Relaxed surfaces of BaIrSb2 (Cmcm)

Miller indices refer to the conventional cell with roughly a = 4.9 Å, b = 18.8 Å, c = 4.9 Å. A slab's termination, or an adsorbate's site, needn't be the most stable one. Unless it was free, the lattice is the bulk crystal's, which may come from another functional.

A (010) slab (2 Ba, 2 Ir and 4 Sb atoms), relaxed in r2SCAN:
8
Lattice="4.8732 0 0 0 4.8483 0 0 0 23.2731" pbc="T T F"
Sb 0 3.636 7.99
Ba 2.437 1.212 8.778
Ir 0 3.636 10.551
Sb 0 1.212 11.643
Sb 2.437 3.636 11.63
Ir 2.437 1.212 12.722
Ba 0 3.636 14.495
Sb 2.437 1.212 15.283

A (010) slab with H added as an adsorbate (4 Ba, 1 H, 4 Ir and 8 Sb atoms), relaxed in r2SCAN with the first 10 atoms held:
17
Lattice="4.8732 4.8483 0 -4.8732 4.8483 0 0 0 23.2731" pbc="T T F"
Sb 0 3.636 6.74
Sb 0 8.484 6.74
Ba -2.437 6.06 7.528
Ba 2.437 6.06 7.528
Ir 0 3.636 9.301
Ir 0 8.484 9.301
Sb 0 1.212 10.393
Sb -2.437 3.636 10.38
Sb 2.437 3.636 10.38
Sb 0 6.06 10.393
Ir -2.438 6.06 11.461
Ir 2.439 6.06 11.491
Ba 0.008 3.605 13.205
Ba 0.008 8.516 13.205
Sb 2.417 6.06 14.044
Sb -2.369 6.06 14.072
H 0.78 1.212 14.528

A (010) slab with H added as an adsorbate (4 Ba, 1 H, 4 Ir and 8 Sb atoms), relaxed in r2SCAN with the first 10 atoms held:
17
Lattice="4.8732 4.8483 0 -4.8732 4.8483 0 0 0 23.2731" pbc="T T F"
Sb 0 3.636 6.74
Sb 0 8.484 6.74
Ba -2.437 6.06 7.528
Ba 2.437 6.06 7.528
Ir 0 3.636 9.301
Ir 0 8.484 9.301
Sb 0 1.212 10.393
Sb -2.437 3.636 10.38
Sb 2.437 3.636 10.38
Sb 0 6.06 10.393
Ir -2.437 6.046 11.489
Ir 2.437 6.075 11.489
Ba 0.123 3.636 13.182
Ba -0.123 8.484 13.182
Sb -2.437 5.792 14.053
Sb 2.437 6.328 14.053
H -2.437 3.636 14.225

A (010) slab with CO added as an adsorbate (4 Ba, 1 C, 4 Ir, 1 O and 8 Sb atoms), relaxed in r2SCAN with the first 10 atoms held:
18
Lattice="4.8732 4.8483 0 -4.8732 4.8483 0 0 0 23.2731" pbc="T T F"
Sb 0 3.636 6.74
Sb 0 8.484 6.74
Ba -2.437 6.06 7.528
Ba 2.437 6.06 7.528
Ir 0 3.636 9.301
Ir 0 8.484 9.301
Sb 0 1.212 10.393
Sb -2.437 3.636 10.38
Sb 2.437 3.636 10.38
Sb 0 6.06 10.393
Ir -2.437 6.06 11.47
Ir 2.436 6.06 11.47
Ba -0.003 3.635 13.248
Ba 0.001 8.484 13.231
Sb -2.436 6.064 14.032
Sb 2.435 6.055 14.032
C -0.137 8.441 16.194
O -0.215 8.417 17.319

A (010) slab with CO added as an adsorbate (4 Ba, 1 C, 4 Ir, 1 O and 8 Sb atoms), relaxed in r2SCAN with the first 10 atoms held:
18
Lattice="4.8732 4.8483 0 -4.8732 4.8483 0 0 0 23.2731" pbc="T T F"
Sb 0 3.636 6.74
Sb 0 8.484 6.74
Ba -2.437 6.06 7.528
Ba 2.437 6.06 7.528
Ir 0 3.636 9.301
Ir 0 8.484 9.301
Sb 0 1.212 10.393
Sb -2.437 3.636 10.38
Sb 2.437 3.636 10.38
Sb 0 6.06 10.393
Ir -2.437 6.019 11.493
Ir 2.437 6.102 11.493
Ba 0.087 3.639 13.152
Ba -0.094 8.483 13.154
Sb -2.442 5.933 14.069
Sb 2.435 6.191 14.069
C -2.439 3.647 15.077
O -2.437 3.646 16.249

A (010) slab (4 Ba, 4 Ir and 8 Sb atoms), relaxed in r2SCAN+rVV10:
16
Lattice="4.841 0 0 0 4.8301 0 0 0 32.5124" pbc="T T F"
Sb 0 3.623 7.963
Ba 2.421 1.208 8.831
Ir 0 3.623 10.526
Sb 0 1.208 11.623
Sb 2.421 3.623 11.618
Ir 2.421 1.208 12.749
Ba 0 3.623 14.308
Sb 2.421 1.208 15.336
Sb 2.421 3.623 17.176
Ba 0 1.208 18.205
Ir 2.421 3.623 19.763
Sb 2.421 1.208 20.894
Sb 0 3.623 20.889
Ir 0 1.208 21.986
Ba 2.421 3.623 23.681
Sb 0 1.208 24.549

A (001) slab (6 Ba, 6 Ir and 12 Sb atoms), relaxed in r2SCAN+rVV10:
24
Lattice="4.841 0 0 2.4205 9.2516 0 0 0 27.8752" pbc="T T F"
Sb 4.842 4.457 7.825
Sb 2.424 0.814 7.854
Ba 2.419 7.157 7.884
Ir 2.422 3.357 8.1
Sb 4.837 8.322 10.213
Ba 4.842 1.914 10.332
Ir 4.841 5.714 10.251
Sb 2.42 4.595 10.358
Ir 2.42 3.496 12.744
Sb 4.841 4.648 12.705
Ba 2.42 7.281 12.716
Sb 2.423 0.902 12.756
Ir 4.841 5.755 15.131
Sb 4.838 8.35 15.119
Ba 4.842 1.971 15.159
Sb 2.421 4.603 15.17
Sb 4.841 4.656 17.517
Ba 2.419 7.338 17.543
Ir 2.421 3.538 17.624
Sb 2.424 0.93 17.662
Ir 4.84 5.895 19.775
Ba 4.842 2.095 19.991
Sb 4.838 8.438 20.021
Sb 2.419 4.794 20.05

A (110) slab (6 Ba, 6 Ir and 12 Sb atoms), relaxed in r2SCAN+rVV10:
24
Lattice="4.8301 0 0 0 9.563 0 0 0 28.8467" pbc="T T F"
Ba 1.208 7.491 8.08
Sb 3.623 4.963 8.552
Sb 1.208 1.427 9.039
Ir 1.208 3.971 9.062
Sb 3.623 9.342 10.014
Ir 3.623 6.801 10.605
Sb 1.208 5.71 10.975
Ba 3.623 3.083 11.526
Ba 1.208 8.886 12.584
Sb 3.623 6.313 13.246
Ir 1.208 5.206 13.553
Sb 1.208 2.697 14.207
Sb 3.623 0.979 14.64
Ir 3.623 8.033 15.293
Sb 1.208 6.926 15.601
Ba 3.623 4.353 16.262
Ba 1.208 0.593 17.321
Sb 3.623 7.529 17.872
Ir 1.208 6.438 18.242
Sb 1.208 3.897 18.833
Sb 3.623 2.249 19.808
Ir 3.623 9.268 19.785
Sb 1.208 8.276 20.295
Ba 3.623 5.748 20.767

A (131) slab (8 Ba, 8 Ir and 16 Sb atoms), relaxed in r2SCAN+rVV10:
32
Lattice="6.8385 0 0 1.698 10.5782 0 0 0 26.6643" pbc="T T F"
Ir 6.038 4.717 8.633
Ba 2.463 5.819 8.639
Sb 7.858 9.199 8.6
Sb 4.365 2.751 8.826
Sb 0.779 2.704 8.861
Sb 5.782 7.201 8.864
Ba 4.326 10.319 9.006
Ir 5.977 0.869 9.818
Ir 2.567 2.948 10.871
Sb 4.324 7.69 11.451
Ba 5.98 4.353 11.671
Sb 4.289 1.149 11.837
Sb 0.846 1.153 11.84
Ba 7.711 8.555 12.056
Sb 2.583 5.197 12.156
Ir 4.281 9.917 12.772
Ir 6 1.292 13.892
Sb 7.698 6.012 14.509
Ba 2.57 2.655 14.608
Sb 2.596 10.057 14.824
Sb 5.992 10.06 14.827
Ba 4.301 6.857 14.993
Sb 5.957 3.52 15.214
Ir 7.714 8.262 15.793
Ir 4.304 10.34 16.846
Ba 5.955 0.89 17.658
Sb 4.499 4.008 17.8
Sb 2.663 8.506 17.803
Sb 5.916 8.458 17.838
Ba 0.979 5.39 18.025
Ir 4.243 6.493 18.032
Sb 2.423 2.01 18.064
